KBaAs (P-62m)

This crystal was derived from KBaSb (P-62m; itself a constructed crystal) by replacing Sb by As.

r2SCAN: meta-GGA DFT (VASP), gave the structure
HSE06: hybrid DFT (VASP), relaxed for itself
PBEsol: plane-wave DFT (GPAW), relaxed for itself
PET-OMat-S: machine-learned potential, relaxed for itself

Computing times, on virtual CPUs of a shared Intel Xeon server
Method | k-points | One run
r2SCAN (VASP) | 3×3×5 | not given
r2SCAN (GPAW) | 3×3×5 | 7.8 min on 8 CPUs
PBEsol (GPAW) | 3×3×5 | 1.8 min on 2 CPUs
MS2 (GPAW) | 3×3×5 | 8.1 min on 8 CPUs
MN12-SX (VASP) | 2×2×3 | not given
HSE06 (VASP) | 2×2×3 | not given
PET-OMat-S | n/a | under 1 s on 1 CPU
One run is the wall time to compute the 9-atom cell from scratch, at fixed geometry with those k-points, plus any analysis of its bands, orbitals and charges, which differs between methods. Semilocal runs correct the energies, forces and stresses of HSE06 (VASP) for a coarse k-mesh, and a single run's time leaves them out.

The HSE06 k-mesh is coarse, which can put its gap about 0.05 eV off.

Property | r2SCAN | HSE06 | PBEsol | PET-OMat-S
Band gap (eV) | 0.96 | 1.19 | 0.49 | n/a
Formation energy (eV/atom) | −0.939 | −0.846 | −0.727 | −0.721
Volume per atom (Å³) | 35.00 | 35.08 | 33.91 | 35.90
Bulk modulus (GPa) | 27 | n/a | 27 | 24
Harmonic-mean electron mass (m_e) | 0.249 | 0.202 | 0.163 | n/a
Harmonic-mean hole mass (m_e) | 0.38 | 0.36 | 0.23 | n/a
Shear modulus (GPa) | 14 | n/a | 14 | 12
Debye temperature from elasticity (K) | 192 | n/a | 191 | 180
Highest TO phonon at Γ (cm⁻¹) | n/a | n/a | 170 | 162

In r2SCAN the gap is direct; the valence edge is mainly As p; the conduction edge is mainly Ba d and As s.

At 0 K, PBEsol finds no imaginary vibration at the zone centre.

{"space_group": "P-62m (No. 189)", "abc_angstrom": [8.561, 8.561, 4.962], "angles": [90, 90, 120], "sites": [["K", "3f", 0, 0.2479, 0], ["As", "1b", 0, 0, 0.5], ["As", "2c", 0.3333, 0.6667, 0], ["Ba", "3g", 0, 0.5923, 0.5]]}